Relaxed structures: Pm-3m YZn(110) on Fm-3m SrF2(111)

4 cells of YZn(110) on 5 of SrF2(111), with [001] along [1-21]; the film is strained by +1.6% and −0.5% in the plane and −0.2% along its normal. The learned potential PET-MAD placed the film on the substrate, for up to three pairs of terminations. DFT then relaxed up to 6 Å on each side of the interface, with the rest of the substrate held and the rest of the film rigid, and the same atoms of each slab alone.

The interface (60 F, 30 Sr, 20 Y and 20 Zn atoms), relaxed in r2SCAN+rVV10:
130
Lattice="0 7.0715 0 -10.2068 -3.5358 0 0 0 44.8" pbc="T T F"
F -10.202 -3.534 7.003
F -8.161 0.002 7.003
F -4.078 0.002 7.003
F -6.12 3.538 7.003
F -2.037 3.538 7.003
Sr -8.164 -2.358 7.819
Sr -10.205 1.178 7.819
Sr -6.122 1.178 7.819
Sr -2.039 1.178 7.819
Sr -4.081 4.714 7.819
F -10.203 -1.179 8.657
F -6.12 -1.179 8.657
F -8.162 2.357 8.657
F -4.079 2.357 8.657
F -2.038 5.893 8.657
F -8.164 -2.356 10.295
F -10.205 1.18 10.295
F -6.123 1.18 10.295
F -2.04 1.18 10.295
F -4.081 4.716 10.295
Sr -6.126 -1.178 11.135
Sr -8.168 2.357 11.135
Sr -4.085 2.357 11.135
Sr -0.002 2.357 11.135
Sr -2.043 5.893 11.135
F -8.165 0 11.971
F -4.083 0 11.971
F 0 0 11.971
F -6.124 3.536 11.971
F -2.041 3.536 11.971
F -6.124 -1.179 13.638
F -8.165 2.357 13.638
F -4.083 2.357 13.638
F 0 2.357 13.638
F -2.041 5.893 13.638
Sr -8.165 0 14.472
Sr -4.083 0 14.472
Sr 0 0 14.472
Sr -6.124 3.536 14.472
Sr -2.041 3.536 14.472
F -8.165 -2.357 15.305
F -6.124 1.179 15.305
F -2.041 1.179 15.305
F -4.083 4.714 15.305
F 0 4.714 15.305
F -8.165 0 16.972
F -4.083 0 16.972
F 0 0 16.972
F -6.124 3.536 16.972
F -2.041 3.536 16.972
Sr -8.165 -2.357 17.805
Sr -6.124 1.179 17.805
Sr -2.041 1.179 17.805
Sr -4.083 4.714 17.805
Sr 0 4.714 17.805
F -6.124 -1.179 18.639
F -8.165 2.357 18.639
F -4.083 2.357 18.639
F 0 2.357 18.639
F -2.041 5.893 18.639
F -8.165 -2.357 20.305
F -6.124 1.179 20.305
F -2.041 1.179 20.305
F -4.083 4.714 20.305
F 0 4.714 20.305
Sr -10.184 -1.192 21.119
Sr -8.184 2.343 21.119
Sr -4.083 2.364 21.123
Sr -6.106 -1.167 21.166
Sr -2.062 5.9 21.16
F -4.077 0.015 21.917
F -6.173 3.506 21.921
F -1.992 3.502 21.915
F -10.156 -3.516 22.003
F -8.231 0.037 22.017
F -6.274 -0.965 23.614
F -4.082 2.092 23.635
F -4.088 4.691 23.602
F -1.898 6.06 23.638
F -10.174 -1.185 23.706
F -8.173 2.38 23.723
Sr -5.997 3.496 24.318
Sr -2.16 3.497 24.307
Sr -4.086 -0.137 24.454
Sr -10.148 3.548 24.516
Sr -8.248 0.034 24.556
F -6.273 1.235 25.488
F -1.875 1.255 25.45
F -0.475 4.792 25.498
F -7.463 -2.153 25.609
Y -1.279 4.956 27.647
Y -6.679 -2.109 27.724
Y -6.383 1.425 27.708
Y -1.645 1.413 27.675
Zn -3.998 3.55 27.679
Zn -3.994 -0.628 27.894
Zn -9.119 -0.413 28.001
Zn -9.21 3.295 27.953
Zn -6.535 -0.377 30.234
Zn -1.421 -0.393 30.189
Zn -1.383 3.23 30.211
Y -9.05 1.43 30.321
Y -3.989 1.417 30.3
Zn -6.549 3.216 30.252
Y -9.125 -2.12 30.392
Y -3.975 4.928 30.389
Y -6.546 -2.115 32.806
Zn -9.097 -0.347 32.806
Zn -3.994 -0.347 32.806
Y -6.546 1.421 32.806
Y -1.442 1.421 32.806
Zn -9.097 3.189 32.806
Zn -3.994 3.189 32.806
Y -1.442 4.957 32.806
Y -9.097 -2.113 35.293
Zn -6.542 -0.346 35.334
Zn -1.439 -0.346 35.334
Y -9.097 1.423 35.293
Y -3.994 1.423 35.293
Zn -6.542 3.189 35.334
Zn -1.439 3.189 35.334
Y -3.994 4.958 35.293
Zn -9.098 -0.349 37.746
Zn -3.995 -0.349 37.746
Zn -9.098 3.187 37.746
Zn -3.995 3.187 37.746
Y -6.543 -2.119 37.772
Y -6.543 1.417 37.772
Y -1.44 1.417 37.772
Y -1.44 4.953 37.772

The strained slab of Pm-3m YZn(110) alone (20 Y and 20 Zn atoms), relaxed in r2SCAN+rVV10:
40
Lattice="0 7.0715 0 -10.2068 -3.5358 0 0 0 23.04" pbc="T T F"
Y -1.444 1.415 6.55
Y -6.548 -2.121 6.556
Zn -9.1 -0.355 6.587
Zn -3.998 -0.365 6.586
Y -6.55 1.414 6.551
Zn -9.104 3.184 6.586
Zn -3.998 3.191 6.584
Y -1.442 4.95 6.556
Y -9.101 -2.124 9.041
Zn -6.547 -0.349 8.993
Zn -1.445 -0.349 8.993
Y -9.105 1.412 9.04
Y -4 1.412 9.032
Zn -6.548 3.179 8.993
Zn -1.444 3.18 8.993
Y -3.999 4.947 9.045
Y -6.554 -2.12 11.525
Zn -9.105 -0.352 11.525
Zn -4.002 -0.352 11.525
Y -6.554 1.416 11.525
Y -1.45 1.416 11.525
Zn -9.105 3.184 11.525
Zn -4.002 3.184 11.525
Y -1.45 4.952 11.525
Y -9.105 -2.118 14.011
Y -9.105 1.418 14.011
Y -4.002 1.418 14.011
Y -4.002 4.953 14.011
Zn -6.55 -0.352 14.052
Zn -1.447 -0.351 14.052
Zn -6.55 3.184 14.052
Zn -1.447 3.184 14.052
Y -6.551 -2.124 16.49
Zn -9.106 -0.354 16.464
Zn -4.003 -0.354 16.464
Y -6.551 1.412 16.49
Y -1.448 1.412 16.49
Zn -9.106 3.182 16.464
Zn -4.003 3.182 16.464
Y -1.448 4.947 16.49
